Relaxed surfaces of ZnSiN2 (Pna21)

Miller indices refer to the conventional cell with roughly a = 5.2 Å, b = 6.3 Å, c = 5.0 Å. A slab's termination, or an adsorbate's site, needn't be the most stable one. Unless it was free, the lattice is the bulk crystal's, which may come from another functional.

A (100) slab (16 N, 8 Si and 8 Zn atoms), relaxed in r2SCAN:
32
Lattice="5.022 0 0 0 6.2537 0 0 0 22.9195" pbc="T T F"
N 4.521 5.349 6.983
Zn 2.652 5.461 7.218
N 4.238 2.503 7.285
Si 2.624 2.403 7.534
Zn 5.015 0.751 7.802
N 1.708 3.781 7.758
Si 4.976 3.979 7.825
N 2.001 0.94 8.109
N 4.558 4.043 9.589
Si 2.519 0.751 9.811
Zn 2.53 3.915 9.798
N 4.24 0.603 9.873
N 1.73 5.614 10.447
Zn 5.016 2.328 10.544
Si 5.011 5.452 10.511
N 2.028 2.162 10.714
N 4.539 5.289 12.205
Si 2.5 2.325 12.409
Zn 2.505 5.455 12.376
N 4.24 2.487 12.473
N 1.729 3.73 13.047
Zn 0.019 0.789 13.121
Si 0.008 3.878 13.109
N 2.047 0.916 13.331
N 4.512 4.066 14.811
Si 2.465 0.852 15.095
Zn 2.504 3.878 15.117
N 4.219 0.654 15.161
Si 0.113 5.53 15.386
N 1.727 5.63 15.635
Zn 0.141 2.335 15.701
N 2.01 2.222 15.936

A (010) slab (16 N, 8 Si and 8 Zn atoms), relaxed in r2SCAN:
32
Lattice="5.022 0 0 0 5.2348 0 0 0 25.22" pbc="T T F"
N 2.002 3.134 6.925
Zn 0.119 3.169 7.219
N 4.219 4.924 7.331
Si 2.594 4.58 7.426
N 1.72 0.327 8.516
Zn 2.517 2.162 8.613
Si 5 0.407 8.682
N 4.536 2.073 8.86
N 4.55 4.697 10.104
Si 0.003 3.016 10.26
Zn 2.509 4.814 10.307
N 1.741 2.924 10.415
N 4.249 2.346 11.66
Zn 5.017 0.458 11.83
Si 2.511 2.261 11.816
N 2.032 0.588 12.004
N 2.032 3.206 13.216
Zn 5.017 3.076 13.39
Si 2.511 4.878 13.404
N 4.249 4.964 13.56
N 1.741 0.307 14.805
Zn 2.509 2.196 14.913
Si 0.003 0.399 14.96
N 4.55 2.079 15.116
N 4.536 4.691 16.36
Si 5 3.024 16.538
Zn 2.517 4.779 16.607
N 1.72 2.944 16.704
Si 2.594 1.963 17.794
N 4.219 2.306 17.889
Zn 0.119 0.552 18.001
N 2.002 0.516 18.295

A (110) slab (24 N, 12 Si and 12 Zn atoms), relaxed in r2SCAN with the first 16 atoms held:
48
Lattice="5.022 0 0 0 8.1555 0 0 0 25.3246" pbc="T T F"
Zn 0.003 0.646 10.984
N 2.04 0.596 11.191
Si 2.519 7.076 11.362
N 4.256 7.007 11.536
Si 0.008 3.487 11.945
N 1.745 3.303 11.982
N 4.256 1.982 12.33
Si 2.519 1.798 12.367
N 1.745 6.433 12.776
Si 0.008 6.364 12.95
N 4.551 4.689 13.121
Zn 2.514 4.639 13.328
Zn 0.003 1.123 13.999
N 2.04 1.335 13.986
N 4.551 7.31 14.34
Zn 2.514 7.523 14.327
Zn 0.079 5.367 7.18
N 1.998 5.408 7.158
N 4.228 3.663 7.51
Si 2.607 3.943 7.659
N 1.718 8.125 7.985
Si 0.064 0.114 8.058
N 4.228 6.796 8.207
Si 2.483 6.647 8.287
N 1.714 3.022 8.717
Si 5.005 2.992 8.908
N 4.509 1.343 9.095
Zn 2.496 1.25 9.308
N 2.06 6.136 9.929
Zn 0.019 5.921 10.044
N 4.557 3.95 10.29
Zn 2.532 4.205 10.428
Zn 0.01 4.024 15.075
N 2.05 3.993 15.152
Si 2.526 2.321 15.381
N 4.264 2.223 15.499
N 1.741 6.69 15.987
Si 0 6.876 16.023
Si 2.506 5.177 16.439
N 4.249 5.367 16.362
N 1.739 1.675 16.793
Si 5.009 1.59 17.012
Zn 2.604 8.09 17.109
N 4.529 8.095 17.097
Zn 0.121 4.353 17.946
N 1.987 4.694 17.968
Zn 2.664 2.934 18.241
N 4.515 2.567 18.311

A (120) slab (32 N, 16 Si and 16 Zn atoms), relaxed in r2SCAN:
64
Lattice="5.022 0 0 0 12.1951 0 0 0 23.3182" pbc="T T F"
N 1.775 12.127 6.927
N 2.009 3.268 7.056
Zn 0.161 3.027 7.346
N 1.728 8.911 7.293
Zn 0.103 6.056 7.444
N 2.014 6.095 7.43
Si 0.127 9.097 7.535
Si 0.261 12.117 7.484
Zn 2.564 1.55 7.653
N 4.504 10.621 7.829
Zn 2.524 10.636 7.894
Si 2.472 4.542 8.043
N 4.224 7.771 7.955
N 4.509 1.279 8.146
Si 2.477 7.58 8.071
N 4.226 4.546 8.296
N 1.716 4.441 9.668
N 2.044 7.713 9.792
N 1.685 1.207 9.933
Si 4.998 1.398 9.867
Si 5.008 4.413 9.863
Zn 0.019 7.483 9.958
Zn 0.011 10.609 10.023
N 2.022 10.586 10.055
N 4.5 2.903 10.567
N 4.209 0.086 10.688
Zn 2.463 2.896 10.71
Zn 2.483 5.932 10.741
Si 2.504 9.073 10.767
Si 2.467 12.131 10.757
N 4.517 5.777 10.854
N 4.246 9.049 10.982
N 1.735 8.928 12.336
N 2.006 0.005 12.465
Zn 4.974 2.885 12.608
N 1.698 5.696 12.63
Si 4.978 5.846 12.562
Si 5.015 8.904 12.551
Zn 4.994 12.045 12.577
N 1.989 2.878 12.751
Zn 2.522 7.368 13.296
N 4.533 7.391 13.263
N 4.196 4.574 13.385
Zn 2.53 10.493 13.36
Si 2.497 1.368 13.456
Si 2.487 4.383 13.451
N 4.555 10.263 13.526
N 4.227 1.34 13.651
N 1.715 1.236 15.023
N 1.998 4.502 15.172
Si 4.988 10.397 15.247
Si 4.983 1.239 15.275
Zn 0.013 7.34 15.425
N 1.713 10.205 15.363
N 1.993 7.355 15.489
Zn 0.053 4.232 15.665
Si 2.772 5.86 15.835
Si 2.638 8.88 15.784
Zn 2.614 11.921 15.874
N 4.525 11.881 15.888
Zn 2.672 2.754 15.973
N 4.239 9.065 16.025
N 4.52 2.514 16.263
N 4.286 5.849 16.391

A (210) slab (40 N, 20 Si and 20 Zn atoms), relaxed in r2SCAN with the first 27 atoms held:
80
Lattice="5.022 0 0 0 13.5587 0 0 0 25.5068" pbc="T T F"
Zn 0.003 3.919 10.743
N 2.04 4.125 10.794
N 4.551 7.585 10.961
Zn 2.514 7.476 11.144
N 1.745 9.353 11.147
Si 0.008 9.236 11.293
Si 2.519 12.837 11.799
N 4.256 13.024 11.818
N 1.745 0.83 11.877
Si 0.008 1.016 11.896
Si 2.519 4.617 12.402
N 4.256 4.5 12.548
Zn 0.003 6.377 12.552
N 2.04 6.268 12.734
N 4.551 9.728 12.902
Zn 2.514 9.935 12.952
Zn 0.003 11.708 13.158
N 2.04 11.915 13.208
N 4.551 1.816 13.376
Zn 2.514 1.707 13.558
N 1.745 3.584 13.562
Si 0.008 3.467 13.708
Si 2.519 7.068 14.213
N 4.256 7.255 14.232
N 1.745 8.619 14.292
Si 0.008 8.806 14.311
Si 2.519 12.407 14.816
N 4.239 10.963 6.929
N 1.731 12.34 7.012
Si 2.588 10.905 7.159
Si 0.113 12.282 7.36
N 4.242 2.493 7.704
Si 2.621 2.721 7.937
Zn 0.064 4.271 7.915
N 1.995 4.253 7.928
N 4.528 7.693 8.036
Zn 0.018 9.515 8.225
Zn 2.653 7.891 8.252
N 2.029 9.855 8.37
N 4.533 13.35 8.501
N 1.729 1.504 8.651
Zn 2.529 13.251 8.722
Si 5.021 1.437 8.83
Si 2.505 5.091 9.385
N 4.242 5.243 9.386
N 1.723 6.615 9.438
Si 4.999 6.843 9.42
Si 2.534 10.369 10.018
N 4.266 10.266 10.093
N 2.048 12.041 10.279
Zn 0.023 12.085 10.264
N 4.561 1.917 10.438
Zn 2.54 2.168 10.674
N 4.259 12.278 14.899
Zn 0.01 0.575 15.025
N 2.052 0.521 15.097
N 4.556 3.943 15.311
Zn 2.514 4.164 15.386
Zn 0.02 5.948 15.532
N 2.061 6.126 15.618
N 4.533 9.616 15.755
N 1.735 11.383 15.952
Zn 2.527 9.539 16.095
Si 5.019 11.261 16.153
Si 2.495 1.243 16.691
N 4.24 1.452 16.671
N 1.733 2.834 16.719
Si 5.014 2.977 16.752
Si 2.461 6.78 17.283
Zn 0.101 8.452 17.298
N 4.217 6.632 17.439
N 1.983 8.356 17.513
N 4.525 11.699 17.706
Zn 2.675 12.12 17.733
Zn 0.128 13.524 17.885
N 1.987 0.325 18.006
Zn 2.563 3.882 18.18
N 4.493 3.864 18.157
Si 0.087 5.413 18.164
N 1.71 5.618 18.361

A (320) slab (56 N, 28 Si and 28 Zn atoms), relaxed in r2SCAN with the first 48 atoms held:
112
Lattice="5.022 0 0 0 21.4846 0 0 0 26.1597" pbc="T T F"
N 4.551 8.387 11.349
N 1.745 10.165 11.335
N 4.551 2.722 11.512
Zn 2.514 2.934 11.539
Zn 0.003 4.719 11.544
Zn 2.514 8.299 11.542
Si 0.008 10.065 11.493
N 1.745 15.25 11.494
Si 0.008 15.437 11.493
Zn 0.003 20.839 11.541
N 2.04 4.93 11.571
Si 2.519 13.7 11.591
N 4.256 13.887 11.589
Si 2.519 19.073 11.59
N 4.256 18.973 11.748
N 2.04 20.75 11.735
N 4.551 16.399 12.872
N 1.745 18.177 12.859
N 1.745 1.777 13.018
Si 0.008 1.965 13.016
N 4.551 10.734 13.036
Si 0.008 18.077 13.017
Si 2.519 0.227 13.115
N 4.256 0.415 13.113
Si 2.519 5.6 13.114
Zn 0.003 7.366 13.065
Zn 2.514 10.945 13.063
Zn 0.003 12.731 13.068
N 2.04 12.942 13.095
Zn 2.514 16.311 13.066
N 4.256 5.5 13.272
N 2.04 7.278 13.259
N 4.551 2.926 14.396
N 1.745 4.704 14.382
Si 0.008 4.604 14.541
N 1.745 9.789 14.542
Si 0.008 9.976 14.54
Zn 2.514 2.838 14.59
Si 2.519 8.239 14.638
N 4.256 8.426 14.636
Si 2.519 13.612 14.638
Zn 0.003 15.378 14.589
N 4.551 18.746 14.56
Zn 2.514 18.957 14.586
Zn 0.003 20.743 14.592
N 2.04 20.954 14.619
N 4.256 13.512 14.796
N 2.04 15.29 14.782
N 4.223 16.391 7.172
Zn 0.076 18.095 7.187
N 1.992 18.174 7.169
Si 2.605 16.631 7.361
N 1.706 15.505 8.195
N 4.524 13.764 8.308
Si 4.98 15.364 8.387
N 4.214 19.39 8.398
Si 2.476 19.195 8.483
N 1.711 20.714 8.46
Si 2.535 3.123 8.636
Zn 0.087 4.665 8.646
Zn 2.655 13.794 8.559
N 4.212 2.972 8.722
N 1.995 4.74 8.685
Si 0.099 20.752 8.747
N 4.488 0.398 9.8
N 1.713 2.126 9.784
Si 5.004 2.077 9.949
N 4.226 5.912 9.942
Zn 5.015 12.802 9.906
N 4.577 16.192 9.945
Zn 2.479 0.296 10.011
Si 2.478 5.703 10.024
N 1.744 7.251 9.979
N 2.069 18.406 10.009
Zn 2.551 16.401 10.106
Zn 0.036 18.115 10.11
N 4.269 10.948 10.222
N 2.018 12.735 10.169
Si 0.133 7.267 10.275
Si 2.659 11.198 10.406
N 4.54 10.939 15.851
Zn 2.621 10.962 15.931
N 1.738 12.7 15.896
Zn 0.166 7.273 15.983
N 4.533 5.301 16.079
N 2.044 7.483 16.073
Si 5.015 12.585 16.13
N 1.745 17.805 16.054
Si 0.002 17.979 16.126
Si 2.524 0.163 16.183
Zn 0.027 1.833 16.151
Si 2.512 16.233 16.237
N 4.256 16.429 16.161
N 4.264 0.037 16.284
N 2.063 1.855 16.287
Zn 2.523 5.646 16.283
Si 0.128 4.29 17.308
Zn 2.605 18.971 17.424
N 4.53 18.973 17.41
N 1.739 20.741 17.441
N 1.748 4.348 17.546
Zn 0.131 15.116 17.523
N 4.536 13.276 17.598
Zn 2.698 13.709 17.592
N 1.994 15.473 17.649
Si 5.012 20.605 17.656
Si 2.488 2.791 17.797
N 4.239 2.983 17.764
Zn 2.679 0.229 19.099
Zn 0.173 1.598 19.144
N 4.518 21.3 19.119
N 2.007 2.015 19.197

A (110) slab (48 N, 24 Si and 24 Zn atoms), relaxed in r2SCAN:
96
Lattice="5.022 0 0 0 16.3109 0 0 0 26.3371" pbc="T T F"
N 1.999 14.285 6.925
Zn 0.18 13.808 7.025
N 4.489 12.055 7.296
Zn 2.654 12.524 7.321
Zn 0.102 0.476 8.178
N 2.01 0.57 8.189
Zn 0.053 8.791 8.167
N 1.984 8.757 8.204
Si 2.473 15.198 8.257
N 4.237 7.02 8.544
N 4.216 15.126 8.517
Si 2.614 7.306 8.676
Si 4.99 11.664 8.846
N 1.731 3.289 9.017
N 1.709 11.472 8.954
N 4.226 1.968 9.244
Si 2.479 1.749 9.288
Si 0.121 3.354 9.306
Si 2.492 10.02 9.32
N 4.232 10.125 9.319
N 1.731 6.375 9.757
N 1.719 14.592 9.779
Si 5.017 6.354 9.928
Si 5.007 14.479 9.927
N 4.527 4.689 10.134
N 4.528 12.813 10.139
Zn 2.518 4.594 10.282
Zn 2.488 12.807 10.28
Zn 0.024 1.034 11.044
N 2.05 1.341 10.969
Zn 5.02 9.342 11.001
N 2.036 9.497 10.978
N 4.561 7.297 11.33
N 4.525 15.447 11.334
Zn 2.493 15.637 11.287
Zn 2.527 7.581 11.385
Zn 5.013 12.187 11.98
Zn 0.025 3.99 12.082
N 2.05 3.961 12.2
N 2.026 12.111 12.21
Si 2.519 2.262 12.36
Si 2.515 10.461 12.369
N 4.262 2.212 12.537
N 4.25 10.361 12.561
N 1.752 6.656 12.985
Si 0.015 6.855 12.956
N 1.726 14.822 12.993
Si 5.012 14.992 12.959
N 4.237 13.494 13.344
Si 2.526 5.151 13.381
N 4.263 5.349 13.352
Si 2.501 13.324 13.378
N 1.739 1.644 13.776
N 1.751 9.793 13.8
Si 0.004 1.545 13.968
Si 0.008 9.743 13.978
N 4.561 8.044 14.137
N 4.537 16.205 14.127
Zn 2.536 8.015 14.255
Zn 2.502 16.129 14.357
Zn 0.016 4.424 14.952
N 2.05 4.708 15.007
N 2.014 12.869 15.003
Zn 5.004 12.679 15.05
Zn 2.509 2.663 15.336
Zn 2.535 10.971 15.293
N 4.547 2.508 15.359
N 4.561 10.664 15.368
Zn 0.007 7.411 16.055
Zn 4.999 15.509 16.057
N 2.016 7.316 16.203
N 2.017 15.504 16.198
Si 2.506 5.651 16.409
Si 2.496 13.837 16.411
N 4.242 5.631 16.581
N 4.23 13.724 16.559
N 1.721 1.88 17.018
Si 5.003 1.985 17.017
Si 2.632 8.651 17.031
Si 4.99 10.257 17.049
N 1.715 10.037 17.093
N 4.242 8.717 17.32
N 4.22 0.533 17.383
Si 2.479 0.341 17.491
Si 0.103 4.699 17.661
N 1.726 4.986 17.793
N 1.705 13.19 17.82
N 4.495 3.248 18.133
N 4.521 11.436 18.148
Si 4.984 13.118 18.08
Zn 2.564 3.214 18.17
Zn 2.613 11.529 18.159
Zn 0.143 15.792 19.016
N 1.978 16.261 19.042
Zn 2.691 14.508 19.312
N 4.51 14.031 19.412

A (210) slab (80 N, 40 Si and 40 Zn atoms), relaxed in r2SCAN:
160
Lattice="5.022 0 0 0 27.1173 0 0 0 26.1098" pbc="T T F"
N 4.242 24.56 6.906
N 1.73 25.92 6.968
Si 2.624 24.556 7.252
Si 0.114 25.886 7.33
N 4.248 2.558 7.693
N 4.2 15.965 7.734
Si 2.628 2.793 7.925
N 1.992 4.314 7.935
Zn 0.062 4.364 7.905
Si 2.579 16.169 7.944
Zn 0.041 17.679 7.939
N 1.971 17.728 7.938
N 4.525 21.247 8.018
N 4.508 7.761 8.086
Zn 2.669 8.199 8.231
Zn 2.65 21.385 8.232
Zn 0.018 23.053 8.202
N 2.03 23.415 8.32
Zn 0.159 9.543 8.406
N 2.002 9.99 8.429
N 4.541 26.957 8.467
N 1.739 1.553 8.624
N 4.474 13.235 8.603
N 1.682 14.964 8.672
Zn 2.535 26.873 8.72
Si 0.006 1.499 8.806
Zn 2.592 13.139 8.828
Si 4.948 14.809 8.829
Si 2.505 5.184 9.379
N 4.244 5.286 9.405
Si 5.003 6.9 9.432
Si 2.492 18.589 9.354
N 4.229 18.772 9.364
N 1.718 20.14 9.416
Si 4.993 20.347 9.38
N 1.722 6.679 9.478
Si 2.487 10.39 9.993
Si 2.529 23.909 9.985
Zn 5.018 12.099 10.057
N 4.261 23.809 10.056
N 4.221 10.261 10.209
Zn 0.03 25.621 10.227
N 2.053 25.594 10.229
N 4.57 1.963 10.423
N 1.997 12.023 10.403
N 4.547 15.487 10.479
Zn 2.546 2.227 10.641
Zn 2.508 15.657 10.597
Zn 0.007 4.004 10.758
N 2.047 4.176 10.791
Zn 5.005 17.443 10.757
N 2.028 17.673 10.786
N 4.542 21.107 10.93
N 4.543 7.58 11.031
Zn 2.507 7.535 11.145
Zn 2.505 20.986 11.142
N 1.732 22.89 11.088
N 1.725 9.37 11.249
Si 5.015 22.747 11.248
Si 5.009 9.248 11.342
N 4.254 26.6 11.737
N 1.751 0.836 11.794
Si 0.015 1.025 11.848
Si 2.504 12.831 11.84
Si 2.522 26.396 11.753
N 4.229 13.023 11.891
N 1.723 14.386 11.912
Si 5.003 14.563 11.897
Si 2.524 4.644 12.419
Si 2.506 18.169 12.398
Zn 0.01 6.407 12.544
N 4.243 18.056 12.544
Zn 5.013 19.931 12.532
N 4.262 4.513 12.563
N 2.024 19.816 12.721
N 2.043 6.274 12.793
N 4.532 23.278 12.829
N 4.535 9.727 12.988
Zn 2.506 9.965 12.965
Zn 2.506 23.478 12.952
Zn 5.017 25.236 13.145
N 2.024 25.475 13.122
Zn 5.017 11.724 13.158
N 4.554 1.81 13.317
N 2.021 11.923 13.281
N 4.535 15.386 13.389
N 1.751 3.571 13.546
Zn 2.521 1.677 13.566
Zn 2.502 15.271 13.578
N 1.732 17.146 13.565
Si 0.013 3.44 13.691
Si 5.017 17.032 13.712
Si 2.492 20.639 14.212
N 4.234 20.816 14.198
N 1.718 22.179 14.219
Si 2.526 7.06 14.261
N 4.262 7.249 14.316
Si 5.015 22.371 14.27
N 1.743 8.601 14.373
Si 0.011 8.806 14.356
Si 2.498 25.953 14.768
Si 2.504 12.454 14.862
N 4.236 25.831 14.861
Zn 5.018 0.55 14.965
N 4.243 12.311 15.021
Zn 5.016 14.216 14.968
N 2.032 0.505 15.079
N 2.031 14.094 15.18
N 4.558 3.908 15.319
N 4.539 17.529 15.324
Zn 2.518 4.08 15.352
Zn 2.494 17.758 15.352
Zn 0.035 5.858 15.469
Zn 5.019 19.545 15.513
N 2.036 19.715 15.631
N 2.059 6.121 15.687
N 4.508 23.178 15.706
Zn 2.541 9.581 15.883
N 4.564 9.608 15.881
N 1.71 24.941 15.901
Si 0.018 11.293 16.125
N 1.75 11.393 16.054
Zn 2.507 23.102 16.053
Si 4.998 24.812 16.117
N 4.233 1.406 16.631
Si 2.492 1.184 16.678
N 1.733 2.799 16.705
Si 5.016 2.901 16.731
Si 2.482 14.855 16.73
N 4.229 15.062 16.694
N 1.718 16.43 16.745
Si 5.003 16.612 16.756
Si 2.516 6.585 17.304
Si 2.437 20.392 17.281
Zn 0.081 22.063 17.282
Zn 0.024 8.328 17.39
N 4.193 20.238 17.438
N 4.25 6.531 17.486
N 1.963 21.966 17.507
N 2.03 8.245 17.643
N 4.513 25.212 17.681
Zn 2.67 25.658 17.704
N 4.541 11.787 17.79
Zn 2.529 12.149 17.908
Zn 0.139 13.817 17.878
Zn 0.158 27.003 17.879
N 1.997 0.323 18.024
N 2.014 13.955 18.092
Zn 2.573 3.72 18.204
N 4.503 3.771 18.175
Si 0.117 5.291 18.185
Zn 2.552 17.523 18.17
N 4.482 17.474 18.171
Si 0.068 19.033 18.166
N 1.737 5.527 18.417
N 1.689 19.237 18.376
Si 2.625 9.316 18.78
Si 0.113 10.646 18.858
N 4.241 9.281 19.142
N 1.731 10.642 19.204
